Relaxed surfaces of SrSeO4 (Ia-3d)

Miller indices refer to the conventional cell with roughly a = 12.9 Å. A slab's termination, or an adsorbate's site, needn't be the most stable one. Unless it was free, the lattice is the bulk crystal's, which may come from another functional.

A (321) slab (144 O, 36 Se and 36 Sr atoms), relaxed in PBEsol with the first 82 atoms held:
216
Lattice="11.2987 0 0 -3.7662 28.184 0 0 0 25.8606" pbc="T T F"
O 2.385 10.443 11.04
O 7.031 19.852 10.966
O -0.502 10.397 11.056
Sr 10.357 5.536 11.187
Sr 0.942 12.582 11.187
Sr 2.825 19.628 11.187
Sr 4.708 26.674 11.187
O 1.381 21.767 11.334
O 4.268 21.813 11.318
O 5.147 12.395 11.44
O 8.034 12.358 11.408
O 3.061 7.648 11.475
O -0.193 14.886 11.477
Sr 6.591 4.278 11.623
Se 4.708 7.801 11.623
Se -0.942 18.37 11.623
Sr -2.825 21.893 11.623
O 8.016 6.475 11.75
O 5.457 14.968 11.713
O 0.705 18.166 11.682
O -0.484 27.915 11.846
O 3.959 24.303 12.02
O 2.367 27.365 12.036
O -1.691 24.14 12.208
O 5.166 6.366 12.32
O 0.193 1.655 12.388
O 5.842 1.9 12.435
Sr 2.825 5.284 12.494
Sr 0.942 8.807 12.494
O 5.147 9.12 12.53
Se 6.591 19.376 12.494
Se 4.708 22.899 12.494
O 8.932 3.888 12.646
O 8.034 9.111 12.578
O 6.355 23.067 12.625
O 8.238 0.554 12.724
O 4.944 19.347 12.705
O 7.049 17.817 12.834
Se 6.591 0.503 12.93
Se 8.474 7.549 12.93
Se -0.942 14.595 12.93
O 8.71 14.792 12.85
Se 0.942 21.641 12.93
O 0.484 4.327 13.026
O 10.121 7.352 13.01
O -0.705 21.59 13.137
O 2.588 2.797 13.156
O -1.4 18.256 13.215
O -2.588 27.261 13.236
O -0.502 13.033 13.283
O 2.385 13.024 13.331
Se 0.942 2.768 13.366
Sr 6.591 13.337 13.366
Sr 4.708 16.86 13.366
O 1.691 20.245 13.426
Se -0.942 27.429 13.366
O 2.367 15.779 13.54
O 7.34 20.489 13.473
O 5.457 26.188 13.652
O 1.4 22.963 13.825
O -0.193 26.025 13.841
O 4.25 22.414 14.015
O 2.076 7.177 14.148
O -0.484 15.669 14.111
Sr 10.357 0.252 14.238
Se 8.474 3.775 14.238
O 6.827 3.979 14.179
Se 2.825 14.344 14.238
Sr 0.942 17.867 14.238
O 7.725 7.258 14.383
O 2.385 9.749 14.42
O 4.471 14.497 14.385
O 3.264 0.331 14.543
O 6.151 0.378 14.526
O -0.502 9.787 14.452
Sr 4.708 2.516 14.674
Sr 6.591 9.562 14.674
Sr 8.474 16.608 14.674
Sr -0.942 23.654 14.674
O 5.147 11.701 14.821
O 8.034 11.748 14.805
O 0.502 2.292 14.895
O 5.023 3.732 6.208
O 7.426 4.684 7.049
O 5.219 6.229 7.233
Se 5.806 4.69 7.31
O 1.161 24.236 7.441
Se 0.485 17.608 7.645
Sr 3.917 2.255 7.74
O 1.568 23.019 7.652
O 1.991 3.824 7.81
Se 2.966 27.917 7.812
O 7.585 1.172 7.88
O -1.254 17.515 7.862
O 0.874 15.931 8.047
Se 6.94 27.367 7.985
O 5.081 0.222 8.1
Sr 4.364 8.23 8.055
O 7.197 25.439 8.149
O -2.791 27.869 8.096
O 3.846 16.835 8.168
Sr 8.795 3.162 8.348
Sr 2.899 14.658 8.35
O 1.723 25.137 8.268
O -0.453 9.724 8.381
O 2.318 9.331 8.526
O 5.427 3.983 8.801
O 7.815 11.691 8.869
O 2.289 12.063 8.925
O 1.001 18.529 8.917
O 6.218 17.657 9.057
Sr 8.333 18.662 9.127
O 4.137 19.405 9.082
O 4.52 10.464 9.238
O 5.087 13.957 9.17
O -0.235 3.268 9.306
Se 1.401 3.465 9.302
Sr -1.162 15.405 9.285
Se 4.587 17.822 9.258
O 3.244 27.191 9.343
Se 2.86 10.594 9.449
O 4.945 24.636 9.392
O 7.977 14.355 9.513
O 6.298 27.836 9.468
O 7.235 23.13 9.593
Se 6.59 24.618 9.569
O 2.193 2.049 9.75
O -1.152 12.913 9.689
O 8.744 8.975 9.874
Se -0.929 9.274 9.864
Se 8.477 12.822 9.86
O -1.19 23.051 9.865
Sr 2.7 23.414 9.977
O 5.446 7.919 10.139
O -1.392 25.822 10.063
Sr 0.912 26.953 10.068
O 8.42 4.322 10.19
O 1.717 4.686 10.383
O -0.164 7.843 10.38
Sr 6.784 10.276 10.627
O -1.772 17.24 10.733
Sr -2.72 28.048 10.687
Se 4.701 13.838 10.761
O 3.042 14.121 10.78
O 4.079 17.436 10.815
Se -0.906 24.386 10.762
O 6.985 25.579 10.85
O -1.398 19.798 10.885
O 0.745 24.627 10.971
O 3.021 25.702 14.889
O 8.931 2.347 14.976
O 3.454 4.709 15.045
O -3.219 24.75 15.011
O 9.304 4.904 15.128
O 4.491 8.023 15.08
Se 2.831 8.306 15.1
Se 4.673 25.943 15.098
Sr 0.748 11.869 15.234
Sr 6.486 22.28 15.174
O 7.696 14.301 15.48
O 5.815 17.459 15.478
O 2.086 14.225 15.721
O -0.887 17.823 15.67
Sr 2.854 23.376 15.793
O 5.159 24.506 15.798
Sr 1.066 26.915 15.884
Se -0.945 9.323 16.001
Se 8.461 12.871 15.996
O -1.211 13.169 15.987
O 4.956 27.278 15.995
O 5.34 20.095 16.111
O 8.684 9.232 16.172
O -0.444 7.789 16.348
Se -2.824 25.711 16.292
O -3.469 27.198 16.267
Se 4.672 11.55 16.412
O -2.532 22.493 16.393
O 0.523 23.137 16.518
O -1.179 25.692 16.468
Se 2.945 4.322 16.603
Sr 8.694 6.74 16.576
O 3.013 11.68 16.622
Se 6.132 18.679 16.558
O 7.767 18.877 16.554
Sr 10.498 3.483 16.734
O 2.446 8.187 16.691
O 3.396 2.74 16.779
O 1.314 4.488 16.803
O 6.531 3.615 16.944
O 5.243 10.081 16.936
O -0.282 10.453 16.991
O 2.106 18.161 17.06
O 5.215 12.814 17.335
Sr 4.634 7.487 17.511
O 7.985 12.421 17.479
Sr -1.262 18.982 17.512
O 2.043 25.191 17.593
O 3.686 5.31 17.693
O 7.868 24.89 17.712
O 6.658 6.213 17.813
Sr 3.168 13.914 17.806
O 2.451 21.923 17.761
O 6.557 22.459 17.765
Se 8.125 22.961 17.875
O 8.786 4.63 17.999
O -0.052 20.973 17.981
Se 0.8 22.412 18.049
O 5.542 18.321 18.051
Sr 3.616 19.889 18.12
Se 7.048 4.537 18.216
O 2.198 27.309 18.209
O 2.605 26.092 18.42
O 2.313 15.916 18.628
Se 1.726 17.455 18.551
O 0.107 17.461 18.812
O 2.51 18.412 19.653
